Relaxed structures from a DFT study of gaseous MoCl5(NHtBu); name: (tert-butylamido)pentachloromolybdenum

They can include metastable forms and fragments. An ion may have rearranged or come apart. Learned potentials proposed many of the starting structures.

The neutral form of MoCl5(NHtBu) (4 C, 5 Cl, 10 H, 1 Mo and 1 N atoms, singlet), relaxed in ωB97X-D3(BJ):
21
pbc="F F F"
Mo -0.891 -1.855 1.097
Cl -1.938 -0.586 2.696
Cl 1.013 -2.333 2.403
Cl -1.689 -3.679 2.213
Cl -0.348 -3.298 -0.601
Cl -2.576 -1.182 -0.268
C -0.749 1.663 0.031
C 0.326 0.654 -0.381
C 1.715 1.292 -0.234
C 0.142 0.148 -1.814
N 0.318 -0.507 0.569
H -0.607 1.977 1.076
H -0.668 2.55 -0.615
H -1.761 1.253 -0.072
H 1.881 1.643 0.797
H 2.509 0.576 -0.5
H 1.801 2.159 -0.905
H -0.843 -0.309 -1.967
H 0.912 -0.597 -2.065
H 0.24 0.998 -2.506
H 1.211 -0.568 1.046

The cation of MoCl5(NHtBu) (4 C, 5 Cl, 10 H, 1 Mo and 1 N atoms, charge +1, doublet), relaxed in ωB97X-D3(BJ):
21
pbc="F F F"
Mo -1.248 -1.316 1.852
Cl -2.708 -0.161 3.016
Cl 0.353 -0.464 3.228
Cl -1.485 -3.328 2.585
Cl 0.557 -2.356 -0.05
Cl -2.617 -1.215 0.088
C -0.302 1.574 0.052
C 0.381 0.382 -0.622
C 1.878 0.631 -0.826
C -0.279 -0.011 -1.936
N 0.304 -0.726 0.45
H 0.155 1.809 1.027
H -0.183 2.46 -0.59
H -1.38 1.403 0.185
H 2.373 0.932 0.112
H 2.381 -0.262 -1.229
H 2.015 1.446 -1.55
H -1.361 -0.15 -1.85
H 0.172 -0.917 -2.365
H -0.102 0.81 -2.647
H 1.095 -0.54 1.069

The anion of MoCl5(NHtBu) (4 C, 5 Cl, 10 H, 1 Mo and 1 N atoms, charge -1, doublet), relaxed in ωB97X-D3(BJ):
21
pbc="F F F"
Mo -1.706 -1.609 -0.015
Cl -3.111 -0.787 1.683
Cl 0.482 -0.623 3.652
Cl -0.8 -3.081 1.66
Cl -1.178 -3.304 -1.566
Cl -3.286 -0.813 -1.578
C 0.077 1.768 0.471
C 0.456 0.575 -0.415
C 1.847 0.034 -0.061
C 0.352 0.927 -1.904
N -0.501 -0.474 -0.165
H 0.103 1.479 1.531
H 0.783 2.599 0.306
H -0.941 2.11 0.231
H 1.89 -0.245 1.002
H 2.073 -0.858 -0.666
H 2.611 0.803 -0.26
H -0.674 1.24 -2.149
H 0.595 0.049 -2.521
H 1.049 1.745 -2.15
H -0.118 -1.533 2.914

The neutral form of MoCl4(NHtBu) (4 C, 4 Cl, 10 H, 1 Mo and 1 N atoms, doublet), relaxed in ωB97X-D3(BJ):
20
pbc="F F F"
Mo -1.528 -0.803 -1.741
Cl 0.325 -2.111 -2.095
Cl -1.119 0.272 -3.678
Cl -3.475 0.443 -1.501
Cl -2.662 -2.627 -1.065
C 0.676 -1.106 1.176
C 0.402 0.234 0.488
C 1.554 0.657 -0.429
C 0.156 1.319 1.546
N -0.861 0.149 -0.301
H 1.567 -1.014 1.817
H 0.858 -1.904 0.445
H -0.177 -1.397 1.808
H 1.756 -0.101 -1.196
H 2.467 0.799 0.169
H 1.316 1.608 -0.931
H -0.064 2.289 1.073
H 1.051 1.442 2.173
H -0.684 1.044 2.204
H -1.559 0.807 0.037

The cation of MoCl4(NHtBu) (4 C, 4 Cl, 10 H, 1 Mo and 1 N atoms, charge +1, singlet), relaxed in ωB97X-D3(BJ):
20
pbc="F F F"
Mo -1.629 -0.184 -1.651
Cl -3.532 -1.201 -1.831
Cl -0.484 -1.849 -2.677
Cl -0.872 1.062 -3.334
Cl -2.57 1.756 -0.951
C 1.265 -1.257 0.868
C 0.445 -0.001 0.553
C 1.152 0.897 -0.461
C 0.046 0.771 1.815
N -0.833 -0.485 -0.052
H 2.219 -0.95 1.322
H 1.485 -1.83 -0.045
H 0.743 -1.908 1.586
H 1.404 0.348 -1.382
H 2.095 1.253 -0.023
H 0.549 1.785 -0.707
H -0.596 1.63 1.571
H 0.959 1.149 2.3
H -0.476 0.123 2.536
H -1.369 -1.109 0.562

The anion of MoCl4(NHtBu) (4 C, 4 Cl, 10 H, 1 Mo and 1 N atoms, charge -1, triplet), relaxed in ωB97X-D3(BJ):
20
pbc="F F F"
Mo -1.518 -0.804 -1.748
Cl 0.423 -2.162 -2.12
Cl -1.135 0.221 -3.787
Cl -3.537 0.495 -1.481
Cl -2.673 -2.723 -1.164
C 0.671 -1.094 1.182
C 0.388 0.252 0.504
C 1.548 0.665 -0.412
C 0.174 1.33 1.577
N -0.86 0.169 -0.278
H 1.588 -1.031 1.793
H 0.799 -1.883 0.428
H -0.17 -1.374 1.836
H 1.696 -0.083 -1.202
H 2.481 0.761 0.17
H 1.327 1.633 -0.889
H -0.046 2.306 1.112
H 1.078 1.442 2.197
H -0.666 1.061 2.239
H -1.569 0.82 0.046
